Relaxed crystal structures

Sc15In32SbO72 (P3), relaxed in r2SCAN:
{"group": "P3", "cell": {"a": 10.913, "c": 14.521}, "sites": [["Sc", "1a", 0, 0, 0], ["Sc", "1a", 0, 0, 0.2109], ["Sc", "1a", 0, 0, 0.4986], ["Sc", "3d", 0.0004, 0.4998, 0.0019], ["Sc", "3d", 0.5, 0.0005, 0.5002], ["Sc", "3d", 0.4998, 0.0004, 0.7115], ["Sc", "3d", 0.5001, 0.4998, 0.2119], ["In", "1b", "1/3", "2/3", 0.0475], ["In", "1b", "1/3", "2/3", 0.3319], ["In", "1b", "1/3", "2/3", 0.5449], ["In", "1b", "1/3", "2/3", 0.8338], ["In", "1c", "2/3", "1/3", 0.1659], ["In", "1c", "2/3", "1/3", 0.3795], ["In", "1c", "2/3", "1/3", 0.666], ["In", "1c", "2/3", "1/3", 0.8803], ["In", "3d", 0.1658, 0.8306, 0.8797], ["In", "3d", 0.1666, 0.8333, 0.1656], ["In", "3d", 0.1667, 0.8332, 0.3793], ["In", "3d", 0.1684, 0.8286, 0.6651], ["In", "3d", 0.3333, 0.1664, 0.3324], ["In", "3d", 0.3329, 0.167, 0.0471], ["In", "3d", 0.3337, 0.1673, 0.5464], ["In", "3d", 0.3381, 0.1676, 0.8339], ["Sb", "1a", 0, 0, 0.7155], ["O", "3d", 0.0006, 0.8555, 0.1057], ["O", "3d", 0.0033, 0.148, 0.6057], ["O", "3d", 0.0174, 0.8166, 0.7707], ["O", "3d", 0.018, 0.1799, 0.2721], ["O", "3d", 0.0178, 0.6805, 0.2722], ["O", "3d", 0.0187, 0.3377, 0.7718], ["O", "3d", 0.1452, 0.501, 0.6048], ["O", "3d", 0.1452, 0.6446, 0.1071], ["O", "3d", 0.1621, 0.4817, 0.2721], ["O", "3d", 0.1638, 0.6765, 0.7717], ["O", "3d", 0.1795, 0.0177, 0.9382], ["O", "3d", 0.18, 0.162, 0.4401], ["O", "3d", 0.1799, 0.6618, 0.4392], ["O", "3d", 0.1805, 0.5174, 0.9413], ["O", "3d", 0.337, 0.018, 0.4399], ["O", "3d", 0.3391, 0.3206, 0.9422], ["O", "3d", 0.3546, 0.0006, 0.1067], ["O", "3d", 0.3567, 0.3564, 0.6044], ["O", "3d", 0.4824, 0.1626, 0.9411], ["O", "3d", 0.4819, 0.3196, 0.4395], ["O", "3d", 0.4996, 0.1456, 0.6059], ["O", "3d", 0.5, 0.355, 0.107], ["O", "3d", 0.518, 0.1803, 0.2724], ["O", "3d", 0.5209, 0.3405, 0.773]]}

LaSc15In32O72 (P3), relaxed in r2SCAN:
{"group": "P3", "cell": {"a": 10.924, "c": 14.53}, "sites": [["La", "1a", 0, 0, 0], ["Sc", "1a", 0, 0, 0.2298], ["Sc", "1a", 0, 0, 0.52], ["Sc", "1a", 0, 0, 0.7304], ["Sc", "3d", 0.0004, 0.5, 0.5196], ["Sc", "3d", 0.001, 0.5009, 0.2321], ["Sc", "3d", 0.4992, 0.0004, 0.0212], ["Sc", "3d", 0.4998, 0.0007, 0.7292], ["In", "1b", "1/3", "2/3", 0.0663], ["In", "1b", "1/3", "2/3", 0.3527], ["In", "1b", "1/3", "2/3", 0.5661], ["In", "1b", "1/3", "2/3", 0.8509], ["In", "1c", "2/3", "1/3", 0.1876], ["In", "1c", "2/3", "1/3", 0.4001], ["In", "1c", "2/3", "1/3", 0.6844], ["In", "1c", "2/3", "1/3", 0.8987], ["In", "3d", 0.1653, 0.8326, 0.6845], ["In", "3d", 0.1657, 0.3332, 0.1864], ["In", "3d", 0.1665, 0.3331, 0.3996], ["In", "3d", 0.17, 0.343, 0.8972], ["In", "3d", 0.3326, 0.1662, 0.3522], ["In", "3d", 0.3337, 0.1672, 0.5659], ["In", "3d", 0.3374, 0.1715, 0.8523], ["In", "3d", 0.3403, 0.1721, 0.0688], ["O", "3d", 0.0004, 0.3535, 0.6258], ["O", "3d", 0.0017, 0.6443, 0.1276], ["O", "3d", 0.0172, 0.1762, 0.7973], ["O", "3d", 0.0182, 0.3392, 0.2937], ["O", "3d", 0.0187, 0.6789, 0.7886], ["O", "3d", 0.0189, 0.8383, 0.2931], ["O", "3d", 0.1452, 0.1445, 0.6265], ["O", "3d", 0.1448, 0.6446, 0.6249], ["O", "3d", 0.1456, 0.4999, 0.1262], ["O", "3d", 0.1536, 0.0063, 0.1308], ["O", "3d", 0.1629, 0.4824, 0.7899], ["O", "3d", 0.1628, 0.6807, 0.2928], ["O", "3d", 0.1802, 0.0181, 0.4605], ["O", "3d", 0.18, 0.6566, 0.9582], ["O", "3d", 0.1805, 0.5178, 0.4601], ["O", "3d", 0.2089, 0.1926, 0.9592], ["O", "3d", 0.3354, 0.0183, 0.9609], ["O", "3d", 0.3377, 0.3198, 0.4602], ["O", "3d", 0.4818, 0.1624, 0.4602], ["O", "3d", 0.4891, 0.3242, 0.9611], ["O", "3d", 0.5009, 0.3558, 0.6249], ["O", "3d", 0.5019, 0.1452, 0.1276], ["O", "3d", 0.5177, 0.1806, 0.7907], ["O", "3d", 0.5176, 0.3376, 0.2929]]}

BiSc15In32O72 (P3), relaxed in r2SCAN:
{"group": "P3", "cell": {"a": 10.917, "c": 14.535}, "sites": [["Bi", "1a", 0, 0, 0], ["Sc", "1a", 0, 0, 0.2213], ["Sc", "1a", 0, 0, 0.5094], ["Sc", "1a", 0, 0, 0.7199], ["Sc", "3d", 0.0004, 0.4996, 0.0095], ["Sc", "3d", 0.0003, 0.5001, 0.5086], ["Sc", "3d", 0.0006, 0.5005, 0.2206], ["Sc", "3d", 0.4999, 0.0004, 0.7183], ["In", "1b", "1/3", "2/3", 0.0548], ["In", "1b", "1/3", "2/3", 0.3414], ["In", "1b", "1/3", "2/3", 0.5548], ["In", "1b", "1/3", "2/3", 0.8401], ["In", "1c", "2/3", "1/3", 0.1761], ["In", "1c", "2/3", "1/3", 0.3888], ["In", "1c", "2/3", "1/3", 0.6732], ["In", "1c", "2/3", "1/3", 0.8871], ["In", "3d", 0.1658, 0.8329, 0.6733], ["In", "3d", 0.1665, 0.3333, 0.3885], ["In", "3d", 0.1667, 0.3339, 0.1751], ["In", "3d", 0.1684, 0.34, 0.886], ["In", "3d", 0.333, 0.1664, 0.3413], ["In", "3d", 0.3335, 0.1669, 0.5549], ["In", "3d", 0.3361, 0.17, 0.8407], ["In", "3d", 0.3407, 0.172, 0.0562], ["O", "3d", 0.0004, 0.3542, 0.6142], ["O", "3d", 0.0012, 0.6443, 0.1161], ["O", "3d", 0.0176, 0.1787, 0.7832], ["O", "3d", 0.0182, 0.3385, 0.2819], ["O", "3d", 0.0185, 0.6792, 0.7779], ["O", "3d", 0.0186, 0.8382, 0.2818], ["O", "3d", 0.1452, 0.1445, 0.615], ["O", "3d", 0.145, 0.6449, 0.6136], ["O", "3d", 0.1456, 0.4999, 0.1149], ["O", "3d", 0.1529, 0.0062, 0.119], ["O", "3d", 0.1628, 0.4826, 0.7791], ["O", "3d", 0.1625, 0.6804, 0.2814], ["O", "3d", 0.1801, 0.018, 0.449], ["O", "3d", 0.1804, 0.518, 0.4486], ["O", "3d", 0.1803, 0.6586, 0.9473], ["O", "3d", 0.2046, 0.1872, 0.9482], ["O", "3d", 0.3368, 0.0184, 0.9491], ["O", "3d", 0.3376, 0.3197, 0.4487], ["O", "3d", 0.4818, 0.1623, 0.4487], ["O", "3d", 0.4879, 0.3238, 0.9493], ["O", "3d", 0.5007, 0.3555, 0.6137], ["O", "3d", 0.5018, 0.1452, 0.116], ["O", "3d", 0.5177, 0.1805, 0.7794], ["O", "3d", 0.5177, 0.3377, 0.2816]]}

Sc15In32GaO72 (P3), relaxed in r2SCAN:
{"group": "P3", "cell": {"a": 10.87, "c": 14.501}, "sites": [["Sc", "1a", 0, 0, 0], ["Sc", "1a", 0, 0, 0.2107], ["Sc", "1a", 0, 0, 0.5027], ["Sc", "3d", 0.0001, 0.5001, 0.2105], ["Sc", "3d", 0.0003, 0.4997, 0.5007], ["Sc", "3d", 0.0004, 0.5005, 0.7109], ["Sc", "3d", 0.4998, 0.4994, 0.9996], ["In", "1b", "1/3", "2/3", 0.0459], ["In", "1b", "1/3", "2/3", 0.3326], ["In", "1b", "1/3", "2/3", 0.547], ["In", "1b", "1/3", "2/3", 0.832], ["In", "1c", "2/3", "1/3", 0.1651], ["In", "1c", "2/3", "1/3", 0.3791], ["In", "1c", "2/3", "1/3", 0.6651], ["In", "1c", "2/3", "1/3", 0.8784], ["In", "3d", 0.1643, 0.3295, 0.6656], ["In", "3d", 0.1651, 0.3327, 0.8789], ["In", "3d", 0.1665, 0.3331, 0.1652], ["In", "3d", 0.1664, 0.8331, 0.3792], ["In", "3d", 0.3299, 0.1653, 0.8304], ["In", "3d", 0.3332, 0.1666, 0.3328], ["In", "3d", 0.3331, 0.1674, 0.547], ["In", "3d", 0.3336, 0.1665, 0.0453], ["Ga", "1a", 0, 0, 0.7094], ["O", "3d", 0.0002, 0.3553, 0.1052], ["O", "3d", 0.0011, 0.6453, 0.6058], ["O", "3d", 0.0172, 0.8463, 0.7687], ["O", "3d", 0.0179, 0.1801, 0.2719], ["O", "3d", 0.0183, 0.3385, 0.7721], ["O", "3d", 0.0179, 0.6802, 0.2718], ["O", "3d", 0.1442, 0.0035, 0.609], ["O", "3d", 0.1454, 0.1451, 0.1054], ["O", "3d", 0.1452, 0.4987, 0.6061], ["O", "3d", 0.145, 0.6454, 0.1053], ["O", "3d", 0.1621, 0.482, 0.2718], ["O", "3d", 0.1615, 0.6818, 0.7721], ["O", "3d", 0.1804, 0.0182, 0.9396], ["O", "3d", 0.1798, 0.1624, 0.4407], ["O", "3d", 0.1801, 0.5183, 0.9392], ["O", "3d", 0.1803, 0.662, 0.4398], ["O", "3d", 0.3366, 0.0178, 0.4405], ["O", "3d", 0.3366, 0.3189, 0.9379], ["O", "3d", 0.4817, 0.1619, 0.9388], ["O", "3d", 0.4821, 0.32, 0.4399], ["O", "3d", 0.4998, 0.145, 0.6058], ["O", "3d", 0.4999, 0.3547, 0.1051], ["O", "3d", 0.5165, 0.3363, 0.7711], ["O", "3d", 0.5178, 0.1801, 0.2717]]}

YSc15In32O72 (P3), relaxed in r2SCAN:
{"group": "P3", "cell": {"a": 10.902, "c": 14.54}, "sites": [["Y", "1a", 0, 0, 0], ["Sc", "1a", 0, 0, 0.2175], ["Sc", "1a", 0, 0, 0.5054], ["Sc", "1a", 0, 0, 0.7154], ["Sc", "3d", 0.0002, 0.4996, 0.0058], ["Sc", "3d", 0.0001, 0.5, 0.5052], ["Sc", "3d", 0.0005, 0.5006, 0.2164], ["Sc", "3d", 0.4999, 0.0003, 0.715], ["In", "1b", "1/3", "2/3", 0.0511], ["In", "1b", "1/3", "2/3", 0.3377], ["In", "1b", "1/3", "2/3", 0.5511], ["In", "1b", "1/3", "2/3", 0.8368], ["In", "1c", "2/3", "1/3", 0.1716], ["In", "1c", "2/3", "1/3", 0.3845], ["In", "1c", "2/3", "1/3", 0.67], ["In", "1c", "2/3", "1/3", 0.8838], ["In", "3d", 0.1661, 0.3335, 0.1712], ["In", "3d", 0.1661, 0.8331, 0.6698], ["In", "3d", 0.1667, 0.3334, 0.3846], ["In", "3d", 0.1684, 0.3378, 0.8826], ["In", "3d", 0.3332, 0.1663, 0.3375], ["In", "3d", 0.3336, 0.1669, 0.551], ["In", "3d", 0.335, 0.1687, 0.8371], ["In", "3d", 0.3378, 0.1699, 0.0521], ["O", "3d", 0.0002, 0.3544, 0.6106], ["O", "3d", 0.0012, 0.6453, 0.1115], ["O", "3d", 0.0177, 0.1791, 0.7782], ["O", "3d", 0.0182, 0.3389, 0.2779], ["O", "3d", 0.0183, 0.6794, 0.775], ["O", "3d", 0.0186, 0.838, 0.278], ["O", "3d", 0.1452, 0.1448, 0.6108], ["O", "3d", 0.1454, 0.5001, 0.111], ["O", "3d", 0.145, 0.645, 0.6102], ["O", "3d", 0.1507, 0.0043, 0.1145], ["O", "3d", 0.1627, 0.4824, 0.7759], ["O", "3d", 0.1625, 0.6804, 0.2773], ["O", "3d", 0.1803, 0.018, 0.4451], ["O", "3d", 0.1804, 0.518, 0.4449], ["O", "3d", 0.1802, 0.66, 0.944], ["O", "3d", 0.1937, 0.1758, 0.9432], ["O", "3d", 0.3366, 0.0178, 0.9453], ["O", "3d", 0.3378, 0.3198, 0.4449], ["O", "3d", 0.482, 0.1624, 0.4449], ["O", "3d", 0.4853, 0.322, 0.9453], ["O", "3d", 0.5005, 0.3553, 0.6103], ["O", "3d", 0.5014, 0.1452, 0.1115], ["O", "3d", 0.5178, 0.1804, 0.7763], ["O", "3d", 0.5177, 0.3375, 0.2773]]}

Sc15In32AlO72 (P3), relaxed in r2SCAN:
{"group": "P3", "cell": {"a": 10.862, "c": 14.491}, "sites": [["Sc", "1a", 0, 0, 0], ["Sc", "1a", 0, 0, 0.2107], ["Sc", "1a", 0, 0, 0.5027], ["Sc", "3d", 0.0001, 0.5002, 0.2104], ["Sc", "3d", 0.0003, 0.4995, 0.501], ["Sc", "3d", 0.0005, 0.5005, 0.7111], ["Sc", "3d", 0.4998, 0.4993, 0.9993], ["In", "1b", "1/3", "2/3", 0.0459], ["In", "1b", "1/3", "2/3", 0.3328], ["In", "1b", "1/3", "2/3", 0.5476], ["In", "1b", "1/3", "2/3", 0.832], ["In", "1c", "2/3", "1/3", 0.1653], ["In", "1c", "2/3", "1/3", 0.3794], ["In", "1c", "2/3", "1/3", 0.6651], ["In", "1c", "2/3", "1/3", 0.8782], ["In", "3d", 0.1633, 0.3278, 0.6661], ["In", "3d", 0.1644, 0.3321, 0.8787], ["In", "3d", 0.1663, 0.333, 0.1652], ["In", "3d", 0.1664, 0.8328, 0.3793], ["In", "3d", 0.3276, 0.165, 0.8295], ["In", "3d", 0.3322, 0.1669, 0.5478], ["In", "3d", 0.3332, 0.1666, 0.3333], ["In", "3d", 0.3338, 0.1664, 0.045], ["Al", "1a", 0, 0, 0.7064], ["O", "3d", 0.0003, 0.3554, 0.1052], ["O", "3d", 0.0014, 0.6455, 0.6061], ["O", "3d", 0.0167, 0.8518, 0.7674], ["O", "3d", 0.0179, 0.1801, 0.2722], ["O", "3d", 0.0182, 0.3385, 0.7723], ["O", "3d", 0.0178, 0.6803, 0.2721], ["O", "3d", 0.142, 0.0055, 0.6117], ["O", "3d", 0.1451, 0.4979, 0.6064], ["O", "3d", 0.1449, 0.6455, 0.1052], ["O", "3d", 0.1456, 0.145, 0.1055], ["O", "3d", 0.1613, 0.6824, 0.7722], ["O", "3d", 0.162, 0.482, 0.2719], ["O", "3d", 0.1804, 0.0182, 0.9398], ["O", "3d", 0.1797, 0.1626, 0.4414], ["O", "3d", 0.18, 0.5183, 0.9391], ["O", "3d", 0.1802, 0.6618, 0.4401], ["O", "3d", 0.3357, 0.0176, 0.4413], ["O", "3d", 0.3361, 0.3186, 0.9374], ["O", "3d", 0.4815, 0.1617, 0.9385], ["O", "3d", 0.4819, 0.3198, 0.4403], ["O", "3d", 0.4994, 0.1448, 0.6061], ["O", "3d", 0.5, 0.3547, 0.105], ["O", "3d", 0.5157, 0.3356, 0.7709], ["O", "3d", 0.5178, 0.18, 0.272]]}

LuSc15In32O72 (P3), relaxed in r2SCAN:
{"group": "P3", "cell": {"a": 10.896, "c": 14.536}, "sites": [["Lu", "1a", 0, 0, 0], ["Sc", "1a", 0, 0, 0.215], ["Sc", "1a", 0, 0, 0.5031], ["Sc", "1a", 0, 0, 0.7133], ["Sc", "3d", 0.0002, 0.4998, 0.0034], ["Sc", "3d", 0.0003, 0.5004, 0.2139], ["Sc", "3d", 0.0001, 0.5, 0.503], ["Sc", "3d", 0.4999, 0.0002, 0.713], ["In", "1b", "1/3", "2/3", 0.0488], ["In", "1b", "1/3", "2/3", 0.3353], ["In", "1b", "1/3", "2/3", 0.5488], ["In", "1b", "1/3", "2/3", 0.8347], ["In", "1c", "2/3", "1/3", 0.1689], ["In", "1c", "2/3", "1/3", 0.3821], ["In", "1c", "2/3", "1/3", 0.6678], ["In", "1c", "2/3", "1/3", 0.8815], ["In", "3d", 0.1663, 0.3335, 0.1687], ["In", "3d", 0.1663, 0.8332, 0.6676], ["In", "3d", 0.1667, 0.3334, 0.3822], ["In", "3d", 0.1678, 0.3363, 0.8806], ["In", "3d", 0.3332, 0.1664, 0.3352], ["In", "3d", 0.3335, 0.1668, 0.5488], ["In", "3d", 0.3344, 0.168, 0.8349], ["In", "3d", 0.3365, 0.1689, 0.0494], ["O", "3d", 0.0001, 0.3546, 0.6083], ["O", "3d", 0.0008, 0.6453, 0.1089], ["O", "3d", 0.0178, 0.1796, 0.7752], ["O", "3d", 0.0181, 0.3386, 0.2753], ["O", "3d", 0.0182, 0.6796, 0.7733], ["O", "3d", 0.0184, 0.8379, 0.2754], ["O", "3d", 0.1452, 0.1449, 0.6084], ["O", "3d", 0.1453, 0.5001, 0.1086], ["O", "3d", 0.145, 0.645, 0.6081], ["O", "3d", 0.1491, 0.0031, 0.1112], ["O", "3d", 0.1624, 0.6804, 0.2748], ["O", "3d", 0.1625, 0.4823, 0.7738], ["O", "3d", 0.1803, 0.018, 0.4426], ["O", "3d", 0.1803, 0.518, 0.4425], ["O", "3d", 0.1802, 0.6608, 0.9419], ["O", "3d", 0.1893, 0.1712, 0.9411], ["O", "3d", 0.337, 0.0178, 0.9428], ["O", "3d", 0.3378, 0.3198, 0.4425], ["O", "3d", 0.4821, 0.1624, 0.4425], ["O", "3d", 0.4842, 0.3213, 0.9427], ["O", "3d", 0.5003, 0.3551, 0.6081], ["O", "3d", 0.501, 0.1452, 0.1089], ["O", "3d", 0.5179, 0.1803, 0.7741], ["O", "3d", 0.5178, 0.3376, 0.2748]]}
